Relaxed structures from a DFT study of the gas-phase oxidative addition W(CO)5 + N2H4 → W(NH2)2(CO)5

They can include metastable forms and fragments. Learned potentials proposed many of the starting structures.

A free molecule (5 C, 4 H, 2 N, 5 O and 1 W atoms, singlet), relaxed in ωB97X-D3(BJ):
17
pbc="F F F"
W -0.04 -0.014 -0.057
C 1.643 -0.334 -1.182
O 2.571 -0.516 -1.824
C -1.728 0.306 1.063
O -2.679 0.481 1.672
C 1.21 0.406 1.701
O 1.854 0.622 2.607
C -0.916 0.987 -1.658
O -1.377 1.581 -2.52
C -0.971 -1.621 -0.996
O -1.464 -2.535 -1.475
N 0.247 -1.875 0.906
H 0.957 -2.546 0.654
H -0.402 -2.288 1.558
N 0.329 2.069 -0.095
H -0.296 2.768 0.275
H 1.062 2.511 -0.629

The reactants' complex (5 C, 4 H, 2 N, 5 O and 1 W atoms, singlet), relaxed in ωB97X-D3(BJ):
17
pbc="F F F"
W 0.57 -0.297 -0.199
C 0.579 1.407 -1.371
O 0.626 2.326 -2.048
C -0.824 -1.17 -1.424
O -1.557 -1.687 -2.139
C 1.979 -1.076 -1.366
O 2.794 -1.528 -2.044
C 2.069 0.499 0.967
O 2.941 0.912 1.584
C 0.616 -2.002 0.937
O 0.671 -2.97 1.549
N -2.055 1.416 0.437
H -2.93 1.452 0.951
H -2.221 0.967 -0.455
N -1.088 0.63 1.142
H -0.643 1.245 1.815
H -1.526 -0.124 1.666
